Relaxed structures from a DFT study of HCOOH adsorbed on amorphous Al2O3 with 7.2 F per nm²

They can include metastable forms and reference structures, such as a clean host or a free molecule. Learned potentials proposed many of the starting structures, and made any amorphous part.

A slab (Al36CF8H8O55), relaxed in r2SCAN+rVV10 with the first 52 atoms held:
108
Lattice="10.3634 0 0 -0.0736 10.699 0 0 0 28" pbc="T T F"
H 0.559 4.656 5
H 9.607 0.713 5.199
H 5.632 10.403 5.731
O 0.467 5.129 5.829
O 9.748 10.666 5.761
H 9.216 6.821 6.071
O 5.081 10.394 6.52
H 5.85 3.325 6.611
H 1.074 0.032 6.696
O 8.667 6.339 6.703
O 9.895 2.857 6.856
O 7.309 9.059 6.923
O 7.394 1.112 7.008
O 5.21 2.731 7.013
O 2.407 3.369 7.13
Al 9.449 4.684 7.081
Al 1.776 5.05 7.104
O 2.843 6.349 7.106
Al 8.641 10.293 7.097
O 1.708 0.529 7.281
Al 1.059 2.227 7.485
Al 5.694 1.061 7.626
O 7.882 4.029 7.639
O 9.609 8.793 7.656
Al 8.473 2.212 7.85
Al 5.698 9.097 7.78
Al 8.071 7.673 7.858
O 3.776 9.044 8.201
Al 3.864 3.176 8.336
O 0.419 4.942 8.326
O 9.387 0.712 8.424
Al 3.141 7.388 8.432
O 4.031 1.361 8.509
O 6.329 7.542 8.528
Al 2.936 10.63 8.5
O 5.972 10.427 8.972
Al 6.879 4.149 9.114
O 0.801 2.328 9.245
O 5.134 4.168 9.174
Al 10.305 8.272 9.16
O 1.593 7.613 9.329
O 9.011 7.104 9.36
O 7.605 2.534 9.503
O 2.728 4.054 9.619
Al 0.226 0.58 9.739
O 4.096 6.629 9.674
Al 0.954 4.024 9.782
O 1.936 10.629 9.955
O 7.274 5.504 10.122
Al 5.875 6.843 10.183
O 9.971 9.604 10.252
Al 4.009 4.947 10.604
Al 8.879 5.938 10.711
Al 5.889 10.097 10.68
O 10.069 4.599 10.895
Al 8.131 1.848 11.047
Al 1.995 7.236 11.04
O 9.81 1.27 11.227
O 6.338 8.381 11.205
O 7.009 0.568 11.468
O 2.487 5.625 11.535
O 5.216 5.721 11.642
O 0.313 7.435 11.652
Al 2.6 10.43 11.684
O 4.457 10.557 11.655
Al 10.082 9.137 11.901
O 2.776 8.528 11.977
O 8.048 3.243 12.12
O 2.293 1.431 12.325
O 5.21 2.505 12.309
O 8.617 5.906 12.533
O 0.905 10.179 12.588
Al 0.447 1.197 12.749
Al 9.539 4.283 12.733
Al 5.74 0.703 12.927
Al 7.054 8.485 12.937
O 8.837 8.52 12.934
F 0.399 2.993 12.969
Al 3.607 2.33 13.058
Al 6.632 3.179 13.204
Al 2.264 5.221 13.275
Al 9.967 6.951 13.335
Al 5.153 5.966 13.376
O 0.553 5.426 13.479
O 3.189 3.86 13.618
Al 2.769 8.134 13.718
O 6.591 9.994 13.673
O 6.487 7.078 13.824
O 3.479 6.517 13.854
O 9.508 1.134 14.039
O 6.168 4.656 14.005
F 4.267 1.025 14.054
O 6.823 1.679 14.069
F 1.068 7.873 14.145
O 8.706 4.08 14.428
Al 7.65 5.65 14.42
Al 7.907 0.371 14.637
F 3.433 9.292 14.664
F 9.041 6.764 14.858
Al 9.373 2.59 15.146
F 8.233 9.755 15.66
F 0.434 2.895 15.924
F 8.273 1.653 16.113
O 7.184 5.789 16.244
H 7.741 8.331 16.339
C 7.152 6.607 17.168
O 7.43 7.86 17.165
H 6.842 6.264 18.157

A slab (Al36CF8H8O55), relaxed in r2SCAN+rVV10 with the first 52 atoms held:
108
Lattice="10.3634 0 0 -0.0736 10.699 0 0 0 28" pbc="T T F"
H 0.559 4.656 5
H 9.607 0.713 5.199
H 5.632 10.403 5.731
O 0.467 5.129 5.829
O 9.748 10.666 5.761
H 9.216 6.821 6.071
O 5.081 10.394 6.52
H 5.85 3.325 6.611
H 1.074 0.032 6.696
O 8.667 6.339 6.703
O 9.895 2.857 6.856
O 7.309 9.059 6.923
O 7.394 1.112 7.008
O 5.21 2.731 7.013
O 2.407 3.369 7.13
Al 9.449 4.684 7.081
Al 1.776 5.05 7.104
O 2.843 6.349 7.106
Al 8.641 10.293 7.097
O 1.708 0.529 7.281
Al 1.059 2.227 7.485
Al 5.694 1.061 7.626
O 7.882 4.029 7.639
O 9.609 8.793 7.656
Al 8.473 2.212 7.85
Al 5.698 9.097 7.78
Al 8.071 7.673 7.858
O 3.776 9.044 8.201
Al 3.864 3.176 8.336
O 0.419 4.942 8.326
O 9.387 0.712 8.424
Al 3.141 7.388 8.432
O 4.031 1.361 8.509
O 6.329 7.542 8.528
Al 2.936 10.63 8.5
O 5.972 10.427 8.972
Al 6.879 4.149 9.114
O 0.801 2.328 9.245
O 5.134 4.168 9.174
Al 10.305 8.272 9.16
O 1.593 7.613 9.329
O 9.011 7.104 9.36
O 7.605 2.534 9.503
O 2.728 4.054 9.619
Al 0.226 0.58 9.739
O 4.096 6.629 9.674
Al 0.954 4.024 9.782
O 1.936 10.629 9.955
O 7.274 5.504 10.122
Al 5.875 6.843 10.183
O 9.971 9.604 10.252
Al 4.009 4.947 10.604
Al 8.876 5.944 10.699
Al 5.902 10.094 10.685
O 10.063 4.605 10.876
Al 8.136 1.847 11.041
Al 1.989 7.245 11.043
O 9.81 1.258 11.237
O 6.349 8.369 11.204
O 7.026 0.561 11.48
O 2.482 5.634 11.523
O 5.218 5.705 11.644
O 0.313 7.45 11.659
Al 2.606 10.428 11.691
O 4.47 10.549 11.666
Al 10.084 9.143 11.905
O 2.773 8.534 11.981
O 8.054 3.236 12.115
O 2.315 1.429 12.344
O 5.255 2.463 12.345
O 8.628 5.933 12.501
O 0.9 10.192 12.597
Al 9.543 4.306 12.697
Al 0.461 1.213 12.759
Al 5.745 0.691 12.945
F 0.409 3.008 12.89
Al 7.06 8.426 12.935
O 8.847 8.546 12.97
Al 3.635 2.325 13.07
Al 6.674 3.152 13.234
Al 2.27 5.226 13.262
Al 9.964 6.952 13.347
Al 5.147 5.917 13.384
O 0.561 5.432 13.465
O 3.258 3.894 13.553
O 6.619 9.957 13.644
Al 2.771 8.131 13.723
O 6.488 7.028 13.824
O 3.48 6.515 13.854
O 6.172 4.616 14.031
F 4.286 1.022 14.08
O 9.518 1.179 14.092
O 6.862 1.659 14.13
F 1.07 7.873 14.152
O 8.748 4.106 14.376
Al 7.934 0.309 14.506
Al 7.647 5.625 14.465
F 3.435 9.306 14.645
F 9.021 6.741 14.859
Al 9.517 2.691 15.134
F 0.73 2.948 15.584
F 8.154 10.234 15.933
O 7.192 5.684 16.273
F 8.507 2.392 16.468
H 7.634 3.401 17.14
C 6.862 5.185 17.35
O 7.093 3.994 17.76
H 6.316 5.793 18.076
